Relaxed surfaces of Zr4Cu2O (Fd-3m)

Miller indices refer to the conventional cell with roughly a = 12.3 Å. A slab's termination, or an adsorbate's site, needn't be the most stable one. Unless it was free, the lattice is the bulk crystal's, which may come from another functional.

A (531) slab (40 Cu, 20 O and 80 Zr atoms, net moment 11.8 μB), relaxed in r2SCAN with the first 54 atoms held:
140
Lattice="15.0283 0 0 -2.5047 14.8181 0 0 0 26.0625" pbc="T T F"
Zr 1.829 12.083 11.056
Zr 5.009 2.117 11.216
O 12.524 2.117 11.216
Zr 3.757 9.526 11.216
Zr 11.271 9.526 11.216
Zr 5.685 6.969 11.377
Cu 10.854 6.915 11.475
Cu 5.009 11.854 11.476
Zr 1.829 1.922 11.574
Zr 10.933 3.703 11.615
Cu 9.184 13.406 11.648
Zr -0.914 13.474 11.813
Zr 8.429 8.36 12.134
Zr 3.419 4.731 12.175
Cu 13.358 8.185 12.166
Zr 14.114 3.313 12.332
O 1.252 4.022 12.253
O 8.767 4.022 12.253
O 0 11.431 12.253
Zr 7.514 11.431 12.253
Cu 1.67 14.677 12.34
Zr 6.6 14.502 12.373
Zr 0.914 9.388 12.693
Zr 6.6 4.341 12.891
Zr 0.676 6.122 12.932
Cu 5.844 9.456 12.858
Cu 6.679 1.129 13.031
Cu 10.019 11.008 13.03
Zr 11.848 1.075 13.13
O 5.009 5.927 13.29
Zr 12.524 5.927 13.29
Zr 3.757 13.336 13.29
Zr 11.271 13.336 13.29
Cu 3.34 10.726 13.549
Zr 13.199 10.779 13.451
Cu 0 0.846 13.55
Zr 9.343 5.732 13.648
Cu 4.175 2.398 13.722
Zr 3.419 7.513 13.689
Zr 9.104 2.466 13.887
Zr 10.933 8.541 14.249
Cu 5.844 11.995 14.24
Zr 0.914 12.17 14.208
Zr 2.505 0.423 14.327
O 10.019 0.423 14.327
O 1.252 7.832 14.327
O 8.767 7.832 14.327
Zr 1.59 3.494 14.447
Cu 11.689 3.67 14.414
Zr 6.6 7.124 14.406
Zr 8.429 13.198 14.768
Cu -1.67 13.266 14.932
Zr -0.914 8.151 14.965
Zr 8.19 9.933 15.006
Cu 8.966 5.782 7.888
Zr 8.543 0.879 8.125
O -1.301 11.398 8.22
Zr 7.37 3.721 8.254
Zr 6.546 6.892 8.317
Zr 0.812 11.786 8.267
Cu 13.523 0.56 8.381
O -0.014 3.558 8.397
Zr 11.798 10.34 8.382
O 6.062 11.295 8.404
Zr 1.023 1.835 8.655
Cu 5.747 1.675 8.797
Zr 4.055 11.494 8.758
Zr -1.909 13.326 8.876
Cu 9.991 3.348 9.005
Cu 4.153 8.323 9.012
Zr 9.399 8.31 9.035
O 2.436 13.041 9.141
Zr 9.938 13.062 9.052
Zr 3.789 5.653 9.215
Zr 11.274 5.693 9.158
Cu 3.445 2.927 9.333
Zr 13.219 3.188 9.347
Cu 1.852 9.634 9.477
Zr 6.774 12.909 9.469
Cu 12.553 7.979 9.626
Zr 6.617 9.699 9.632
Zr 0.964 14.684 9.557
Zr 0.905 4.54 10.042
Zr 10.931 0.903 10.068
O 1.274 0.202 10.194
O 8.752 0.214 10.209
Cu 5.835 4.397 10.194
O 7.502 7.614 10.207
Zr 0.127 7.673 10.192
Cu 9.188 10.854 10.235
Zr 4.072 14.277 10.162
Zr -0.933 10.646 10.358
Zr 8.446 5.585 10.599
Zr 14.099 0.514 10.849
Cu 13.379 5.741 10.765
Zr 8.165 2.304 10.875
Cu 11.6 12.176 10.914
Cu 2.562 7.162 10.966
Cu -0.793 4.971 15.104
Cu 2.486 14.753 15.127
Zr 6.238 2.273 15.306
Zr 13.79 2.294 15.337
Zr 4.355 4.855 15.299
O 12.518 9.744 15.364
Zr 4.999 9.791 15.418
Zr 5.716 14.559 15.53
Cu 7.481 4.643 15.572
Zr 1.845 9.573 15.709
Zr 10.949 11.334 15.715
Cu 10.915 14.475 15.677
Cu 11.725 6.181 15.846
Zr 1.622 6.276 16.033
Cu 0.912 0.95 16.324
Zr 10.971 1.208 16.275
Cu 4.168 7.456 16.291
O 8.77 11.621 16.333
Zr 3.403 12.302 16.285
O 2.407 4.207 16.385
Zr 9.919 4.247 16.415
O 1.25 11.65 16.411
Zr 9.104 7.285 16.515
Zr -0.913 11.017 16.484
Zr 3.465 2.188 16.773
Cu 12.527 3.948 16.807
Cu 8.275 2.162 16.881
Zr 6.603 12.065 17.043
Zr 0.68 13.747 17.016
Cu 6.782 8.775 17.074
Zr 11.848 8.652 17.22
Zr 6.351 6.15 17.319
O 4.909 13.427 17.304
Zr 0.544 3.573 17.39
Cu -0.11 8.493 17.379
Cu 5.99 3.383 17.509
Zr 13.881 6.085 17.46
Zr 12.59 13.535 17.491
Zr 6.089 0.29 17.665
Zr 9.389 13.268 17.682
Zr 9 10.036 17.928
Cu 11.498 11.203 18.228

A (511) slab (40 Cu, 20 O and 80 Zr atoms, net moment 4.6 μB), relaxed in r2SCAN with the first 55 atoms held:
140
Lattice="8.6766 0 0 -4.3383 22.5425 0 0 0 26.6478" pbc="T T F"
Cu 6.507 1.53 11.238
Cu -0.724 9.045 11.239
Cu 5.062 9.045 11.239
Zr 2.169 13.551 11.248
Zr 0.585 16.426 11.201
Zr 3.753 16.426 11.201
Zr 0 0 11.337
Zr 4.338 0 11.337
Zr -2.169 11.271 11.337
O 2.169 11.271 11.337
Zr 2.169 8.992 11.426
Cu -0.724 13.498 11.435
Cu 5.062 13.498 11.435
Cu -2.169 21.012 11.436
Zr 0.585 6.116 11.473
Zr 3.753 6.116 11.473
Zr 6.507 4.367 11.838
Zr 0.585 19.475 12.063
Zr 3.753 19.475 12.063
Cu 2.169 1.252 12.223
O 0 4.175 12.518
O 4.338 4.175 12.518
Zr -2.169 15.446 12.518
O 2.169 15.446 12.518
Cu 6.507 7.097 12.813
Zr 0.585 11.417 12.972
Zr 3.753 11.417 12.972
Zr 2.169 3.982 13.197
Zr 4.923 2.233 13.563
Zr 8.091 2.233 13.563
Cu 6.507 9.879 13.6
Cu -0.724 17.394 13.601
Cu 5.062 17.394 13.601
Zr 2.169 21.9 13.609
Zr 0 8.349 13.699
Zr 4.338 8.349 13.699
Zr -2.169 19.62 13.699
O 2.169 19.62 13.699
Cu 2.169 6.819 13.798
Zr 0.585 14.465 13.835
Zr 3.753 14.465 13.835
Zr 2.169 17.341 13.788
Cu -3.615 21.847 13.797
Cu -0.724 21.847 13.797
Zr -2.169 12.716 14.2
Zr -0.585 5.281 14.425
Zr 4.923 5.281 14.425
Cu 2.169 9.601 14.584
Zr 2.169 1.252 14.879
O 6.507 1.252 14.879
O 0 12.524 14.879
O 4.338 12.524 14.879
Cu -2.169 15.446 15.174
Zr 0.585 19.766 15.334
Zr 3.753 19.766 15.334
Cu 6.507 6.733 7.77
Zr 2.169 21.091 7.873
O -0.107 9.829 8.143
O 4.445 9.829 8.143
O -2.169 21.352 8.162
Zr -0.556 17.297 8.319
Zr 4.895 17.297 8.319
Zr 6.507 9.847 8.541
Cu 2.169 13.129 8.532
Zr 0.558 8.026 8.835
Zr 3.78 8.026 8.835
Cu 2.169 15.827 8.927
Cu 5.22 0.613 9.002
Cu 7.795 0.613 9.002
Zr 6.507 2.978 8.992
Zr 2.169 5.065 9.009
Zr -0.069 14.343 8.962
Zr 4.407 14.343 8.962
Zr 2.169 0.692 9.051
Zr -3.739 20.359 9.061
Zr -0.599 20.359 9.061
O 2.169 2.904 9.178
Cu -0.648 5.22 9.166
Cu 4.986 5.22 9.166
Cu -2.169 12.716 9.275
Zr 2.169 18.559 9.519
Zr 0.579 11.107 9.62
Zr 3.759 11.107 9.62
Cu -2.169 15.562 9.883
O 2.169 7.051 10.158
Zr 6.507 7.131 10.196
O -0.019 18.394 10.172
O 4.358 18.394 10.172
Cu 2.169 21.256 10.441
Zr 0.542 3.013 10.611
Zr 3.797 3.013 10.611
Zr -2.169 18.243 10.854
Zr 2.169 12.272 15.622
Zr -0.582 10.545 15.901
Zr 4.921 10.545 15.901
Cu 0.651 3.126 16.043
Cu 3.688 3.126 16.043
Zr 2.169 5.362 15.994
Zr 6.507 7.692 15.958
Zr 0.028 16.722 16.041
Zr 4.31 16.722 16.041
Cu -2.169 18.212 15.961
O 6.507 5.442 16.077
Cu 0.728 7.614 16.133
Cu 3.61 7.614 16.133
Zr 4.901 0.286 16.184
Zr 8.114 0.286 16.184
Zr 6.507 3.158 16.208
Cu 2.169 15.055 16.151
Zr -2.169 21.056 16.523
Zr -0.531 13.67 16.785
Zr 4.869 13.67 16.785
O 6.507 9.589 17.213
Cu 2.169 17.983 17.212
O -0.045 20.868 17.21
O 4.384 20.868 17.21
Zr 2.169 9.482 17.311
Cu 2.169 1.332 17.583
Zr -0.526 5.579 17.67
Zr 4.865 5.579 17.67
Zr 2.169 20.619 17.816
Cu 2.169 3.864 18.12
Cu 0.658 11.48 18.138
Cu 3.681 11.48 18.138
O -2.169 13.748 18.197
Zr -2.169 15.944 18.244
Zr -0.624 18.859 18.208
Zr 4.962 18.859 18.208
Cu 6.507 0.686 18.421
Zr -2.169 11.562 18.365
Zr 2.169 13.703 18.417
Cu 0.836 16.084 18.357
Cu 3.502 16.084 18.357
Zr -0.164 2.456 18.477
Zr 4.503 2.456 18.477
Zr -0.562 8.585 18.47
Zr 4.9 8.585 18.47
Zr 2.169 6.6 18.741
Zr -3.748 22.039 19.01
Zr -0.591 22.039 19.01

A (221) slab (40 Cu, 20 O and 80 Zr atoms, net moment 19.2 μB), relaxed in r2SCAN with the first 54 atoms held:
140
Lattice="8.6766 0 0 0 26.0298 0 0 0 25.0962" pbc="T T F"
Zr 4.923 2.364 10.649
Zr 8.091 2.364 10.649
Zr 0 7.23 10.608
Zr 4.338 7.23 10.608
O 0 20.245 10.608
O 4.338 20.245 10.608
Zr 2.169 19.58 10.844
Cu 2.169 14.462 11.12
Zr 6.507 5.004 11.395
Cu 0.724 4.821 11.46
Cu 3.615 4.821 11.46
Cu 6.507 13.497 11.461
O 2.169 10.846 11.631
Zr 6.507 10.846 11.631
Zr 0.585 22.219 11.59
Zr 3.753 22.219 11.59
O 2.169 23.861 11.631
Zr 6.507 23.861 11.631
Zr 0.585 25.502 11.671
Zr 3.753 25.502 11.671
Cu 6.507 8.195 11.8
Cu 0.724 16.871 11.801
Cu 3.615 16.871 11.801
Zr 6.507 16.687 11.866
Cu 2.169 7.23 12.141
Zr 2.169 2.112 12.418
Zr 4.923 19.327 12.613
Zr 8.091 19.327 12.613
O 0 1.446 12.653
O 4.338 1.446 12.653
Zr 0.585 9.595 12.694
Zr 3.753 9.595 12.694
Zr 0 14.461 12.653
Zr 4.338 14.461 12.653
Zr 6.507 0.78 12.889
Cu 6.507 21.692 13.165
Zr 2.169 12.235 13.44
Cu 5.062 12.051 13.505
Cu 7.953 12.051 13.505
Cu 2.169 20.727 13.506
Zr 4.923 3.42 13.635
Zr 8.091 3.42 13.635
Zr 2.169 5.061 13.676
O 6.507 5.061 13.676
Zr 4.923 6.703 13.716
Zr 8.091 6.703 13.716
Zr 2.169 18.076 13.676
O 6.507 18.076 13.676
Cu 2.169 15.425 13.845
Cu 5.062 24.101 13.846
Cu 7.953 24.101 13.846
Zr 2.169 23.918 13.911
Cu 6.507 14.46 14.187
Zr 6.507 9.342 14.463
Zr 6.507 9.635 7.387
O 2.169 9.408 7.545
Zr 0.486 7.894 7.652
Zr 3.852 7.894 7.652
Zr 0.564 11.004 7.744
Zr 3.775 11.004 7.744
Zr 6.507 22.689 7.747
Zr 6.507 2.22 7.884
Cu 0.725 2.424 7.932
Cu 3.613 2.424 7.932
O 2.169 22.225 7.871
Cu 6.507 20.019 8.026
Cu 2.169 18.925 8.392
Zr 2.169 13.636 8.486
Zr 4.909 4.965 8.595
Zr 8.106 4.965 8.595
O 0.002 13.022 8.571
O 4.336 13.022 8.571
Zr 0.546 21.213 8.621
Zr 3.793 21.213 8.621
Zr 4.368 26.023 8.63
Zr 8.646 26.023 8.63
Zr 6.507 12.367 8.753
Cu 6.507 7.362 8.94
Cu 2.169 6.34 9.225
Zr 2.169 23.759 9.318
Zr 4.935 14.971 9.534
Zr 8.08 14.971 9.534
Zr 2.169 16.539 9.505
Cu 4.975 23.651 9.503
Cu 8.039 23.651 9.503
O 6.507 3.636 9.589
O 6.507 16.629 9.559
Zr 4.909 18.207 9.648
Zr 8.105 18.207 9.648
Cu 2.169 0.967 9.726
Zr 2.169 3.677 9.651
Cu 5.149 9.628 9.71
Cu 7.866 9.628 9.71
Zr 2.169 9.444 9.867
Cu 6.507 0.011 10.131
Zr 6.507 20.918 10.391
Zr 0.561 12.087 10.611
Zr 3.777 12.087 10.611
Zr 0.575 0.538 14.711
Zr 3.763 0.538 14.711
O 4.365 8.665 14.684
O 8.65 8.665 14.684
Zr 0.018 21.668 14.654
Zr 4.32 21.668 14.654
Zr 4.888 16.891 14.753
Zr 8.127 16.891 14.753
Zr 2.169 8.022 14.862
Cu 2.169 2.883 15.189
Zr 6.507 19.546 15.439
Cu 6.507 1.957 15.606
Cu 0.889 19.276 15.596
Cu 3.45 19.276 15.596
Zr 0.58 10.644 15.665
Zr 3.758 10.644 15.665
O 2.169 12.249 15.737
Zr 0.581 13.894 15.726
Zr 3.757 13.894 15.726
Cu 6.507 22.691 15.663
O 2.169 25.247 15.704
Zr 6.507 25.304 15.656
Zr 6.507 12.36 15.833
Zr 6.507 5.153 15.942
Cu 0.848 5.396 15.903
Cu 3.491 5.396 15.903
Cu 2.169 21.509 16.171
Zr 2.169 16.513 16.422
Zr 4.837 7.606 16.629
Zr 8.177 7.606 16.629
O 0.042 15.786 16.593
O 4.296 15.786 16.593
Zr 0.035 2.999 16.703
Zr 4.303 2.999 16.703
Zr 0.582 23.937 16.698
Zr 3.757 23.937 16.698
Zr 6.507 15.353 16.76
Cu 6.507 9.829 16.963
Cu 4.962 0.508 17.316
Cu 8.053 0.508 17.316
Cu 2.169 8.905 17.268
Zr 2.169 0.578 17.453

A (531) slab (40 Cu, 20 O and 80 Zr atoms, net moment 13.9 μB), relaxed in r2SCAN with the first 56 atoms held:
140
Lattice="15.0283 0 0 -2.5047 14.8181 0 0 0 25.2057" pbc="T T F"
Zr 6.6 9.664 10.603
Zr 0.914 4.55 10.924
O 1.252 0.212 11.043
O 8.767 0.212 11.043
Zr 10.933 0.921 10.965
Cu 5.844 4.374 10.956
Zr 0 7.621 11.043
O 7.514 7.621 11.043
Cu 9.184 10.867 11.13
Zr 4.095 14.321 11.122
Zr -0.914 10.692 11.163
Zr 8.429 5.578 11.483
Cu 13.358 5.646 11.648
Zr 14.114 0.531 11.681
Zr 8.19 2.312 11.722
Cu 2.505 7.198 11.82
Cu 11.688 12.137 11.821
Zr 1.829 12.083 11.92
Zr 5.009 2.117 12.08
O 12.524 2.117 12.08
Zr 3.757 9.526 12.08
Zr 11.271 9.526 12.08
Zr 5.685 6.969 12.241
Cu 10.854 6.915 12.339
Cu 5.009 11.854 12.34
Zr 1.829 1.922 12.438
Zr 10.933 3.703 12.479
Cu 9.184 13.406 12.512
Zr -0.914 13.474 12.677
Zr 3.419 4.731 13.039
Cu 13.358 8.185 13.03
Zr 8.429 8.36 12.998
O 1.252 4.022 13.117
O 8.767 4.022 13.117
O 0 11.431 13.117
Zr 7.514 11.431 13.117
Zr 14.114 3.313 13.196
Zr 6.6 14.502 13.237
Cu 1.67 14.677 13.204
Zr 0.914 9.388 13.557
Cu 5.844 9.456 13.722
Zr 6.6 4.341 13.755
Zr 0.676 6.122 13.796
Cu 6.679 1.129 13.895
Cu 10.019 11.008 13.894
Zr 11.848 1.075 13.994
O 5.009 5.927 14.154
Zr 12.524 5.927 14.154
Zr 3.757 13.336 14.154
Zr 11.271 13.336 14.154
Zr 13.199 10.779 14.315
Cu 0 0.846 14.414
Cu 3.34 10.726 14.413
Zr 9.343 5.732 14.512
Cu 4.175 2.398 14.586
Zr 3.419 7.513 14.553
Zr 11.451 7.787 7.716
Cu 10.705 13.144 7.694
Zr 5.595 9.405 7.837
Zr 3.694 1.942 7.899
Cu 11.553 4.693 7.857
Zr 2.513 9.58 7.85
Zr 1.97 4.504 7.99
Cu 0.098 14.382 7.998
Zr 11.249 1.934 8.07
O 10.084 9.449 8.095
Zr 3.113 14.18 8.17
Zr 8.465 10.898 8.331
Cu 8.375 14.112 8.333
Zr -0.661 9.141 8.363
Cu 9.261 5.891 8.493
Cu 5.017 4.098 8.569
Zr -0.952 5.869 8.598
Zr 8.433 0.762 8.875
Cu 13.388 0.528 9.023
Zr 7.625 3.774 8.966
O 0.09 3.855 8.985
Cu 1.639 7.222 9.021
Zr 11.612 10.615 9.039
O 6.278 11.121 8.994
O -1.252 11.221 8.98
Zr 0.887 11.891 8.959
Zr 6.586 6.794 9.124
Zr 0.906 1.795 9.345
Cu 5.817 1.828 9.521
Zr 4.097 11.574 9.543
Zr -1.892 13.319 9.616
Cu 4.015 8.365 9.705
Cu 10.064 3.407 9.807
Zr 9.316 8.322 9.841
Zr 3.737 5.746 10.04
O 2.493 13.127 10.032
Zr 9.984 13.057 10.049
Zr 13.188 3.184 10.072
Zr 11.3 5.785 10.062
Cu 12.548 8.127 10.23
Cu 3.306 3.064 10.259
Zr 6.779 12.909 10.25
Cu 1.709 9.582 10.38
Zr 0.902 14.724 10.416
Zr 9.072 2.443 14.737
Zr 0.936 12.172 15.02
Cu 5.855 12.013 15.135
Zr 2.521 0.368 15.177
O 10.024 0.437 15.169
O 1.233 7.794 15.207
O 8.771 7.842 15.165
Zr 10.956 8.561 15.219
Zr 1.508 3.411 15.314
Cu 11.567 3.711 15.253
Zr 6.569 7.211 15.288
Zr 8.437 13.165 15.741
Zr -0.955 8.126 15.835
Zr 8.256 9.964 15.902
Cu 5.064 0.1 15.951
Zr 4.406 4.821 16.034
Cu 14.128 5.145 16.035
Cu -1.839 13.302 15.986
Zr 13.651 2.464 16.158
O 12.599 9.793 16.221
Zr 6.346 2.396 16.312
Cu 7.398 4.87 16.306
Zr 5.02 9.819 16.292
Zr 5.656 14.525 16.29
Cu 10.92 14.596 16.4
Cu 11.579 6.137 16.533
Zr 1.879 9.485 16.522
Zr 10.978 11.351 16.612
Zr 1.564 6.05 16.714
Cu 0.692 0.888 16.905
Zr 10.955 1.143 17.034
Cu 4.021 7.441 17.011
O 8.979 11.573 16.973
Zr 3.188 12.508 17.012
Zr 9.81 4.095 17.116
O 2.651 4.163 17.102
Zr -0.84 11.069 17.107
Zr 8.981 7.177 17.241
O 1.284 11.435 17.155
Zr 3.311 2.163 17.424
